Relaxed crystal structures

FeCoNiGe (Pmn21), relaxed in r2SCAN:
{"group": "Pmn2_1", "cell": {"a": 4.08, "b": 4.151, "c": 5.523}, "sites": [["Fe", "2a", 0, 0.241, 0], ["Co", "2a", 0, 0.7244, 0.2588], ["Ni", "2a", 0, 0.726, 0.7493], ["Ge", "2a", 0, 0.2298, 0.5043]]}

Fe3Ni3Ge2 (R3m), relaxed in r2SCAN:
{"group": "R3m", "cell": {"a": 4.042, "c": 19.865}, "sites": [["Ge", "3a", 0, 0, 0], ["Fe", "3a", 0, 0, 0.1254], ["Fe", "3a", 0, 0, 0.2503], ["Ni", "3a", 0, 0, 0.377], ["Ge", "3a", 0, 0, 0.5007], ["Ni", "3a", 0, 0, 0.6242], ["Fe", "3a", 0, 0, 0.7495], ["Ni", "3a", 0, 0, 0.8739]]}

Fe3Ni3Ge2 (P-4m2), relaxed in r2SCAN:
{"group": "P-4m2", "cell": {"a": 4.013, "c": 5.832}, "sites": [["Fe", "1a", 0, 0, 0], ["Ni", "1b", 0.5, 0.5, 0], ["Ni", "1c", 0.5, 0.5, 0.5], ["Ni", "1d", 0, 0, 0.5], ["Fe", "2g", 0, 0.5, 0.2482], ["Ge", "2g", 0, 0.5, 0.7457]]}

Fe4Ni5Ge3 (I-4m2), relaxed in r2SCAN:
{"group": "I-4m2", "cell": {"a": 4.016, "c": 17.401}, "sites": [["Fe", "2a", 0, 0, 0], ["Ni", "2b", 0, 0, 0.5], ["Ni", "4e", 0, 0, 0.1666], ["Ni", "4e", 0, 0, 0.3319], ["Fe", "4f", 0, 0.5, 0.083], ["Fe", "2d", 0, 0.5, 0.75], ["Ge", "2c", 0, 0.5, 0.25], ["Ge", "4f", 0, 0.5, 0.585]]}

Fe4Ni5Ge3 (I-4m2), relaxed in PBEsol:
{"group": "I-4m2", "cell": {"a": 3.621, "c": 20.661}, "sites": [["Fe", "2a", 0, 0, 0], ["Ni", "2b", 0, 0, 0.5], ["Ni", "4e", 0, 0, 0.1662], ["Ni", "4e", 0, 0, 0.3337], ["Fe", "4f", 0, 0.5, 0.0816], ["Fe", "2d", 0, 0.5, 0.75], ["Ge", "2c", 0, 0.5, 0.25], ["Ge", "4f", 0, 0.5, 0.5834]]}

Fe4Ni5Ge3 (Imm2), relaxed in r2SCAN:
{"group": "Imm2", "cell": {"a": 4.046, "b": 12.126, "c": 5.72}, "sites": [["Fe", "2a", 0, 0, 0], ["Ni", "4d", 0, 0.3311, -0.0006], ["Ni", "2a", 0, 0, 0.4981], ["Ni", "4d", 0, 0.3357, 0.5017], ["Fe", "2b", 0, 0.5, 0.2493], ["Fe", "4d", 0, 0.1661, 0.25], ["Ge", "2b", 0, 0.5, 0.756], ["Ge", "4d", 0, 0.1675, 0.7471]]}

Fe4Ni5Si3 (Imm2), relaxed in r2SCAN:
{"group": "Imm2", "cell": {"a": 3.979, "b": 11.909, "c": 5.604}, "sites": [["Fe", "2a", 0, 0, 0], ["Ni", "4d", 0, 0.3314, -0.0007], ["Ni", "2a", 0, 0, 0.4981], ["Ni", "4d", 0, 0.3351, 0.5019], ["Fe", "2b", 0, 0.5, 0.2486], ["Fe", "4d", 0, 0.1663, 0.2505], ["Si", "2b", 0, 0.5, 0.754], ["Si", "4d", 0, 0.167, 0.7482]]}

Fe4Ni5Ge3 (P4/mmm), relaxed in r2SCAN:
{"group": "P4/mmm", "cell": {"a": 3.607, "c": 10.649}, "sites": [["Ge", "1a", 0, 0, 0], ["Ni", "1c", 0.5, 0.5, 0], ["Ni", "4i", 0, 0.5, 0.1642], ["Ge", "2g", 0, 0, 0.3225], ["Fe", "2h", 0.5, 0.5, 0.3336], ["Fe", "2e", 0, 0.5, 0.5]]}

Fe4Ni5Ge3 (P4/mmm), relaxed in r2SCAN:
{"group": "P4/mmm", "cell": {"a": 3.533, "c": 11.213}, "sites": [["Ge", "1a", 0, 0, 0], ["Ni", "1c", 0.5, 0.5, 0], ["Fe", "4i", 0, 0.5, 0.1711], ["Ge", "2g", 0, 0, 0.346], ["Ni", "2h", 0.5, 0.5, 0.3386], ["Ni", "2e", 0, 0.5, 0.5]]}
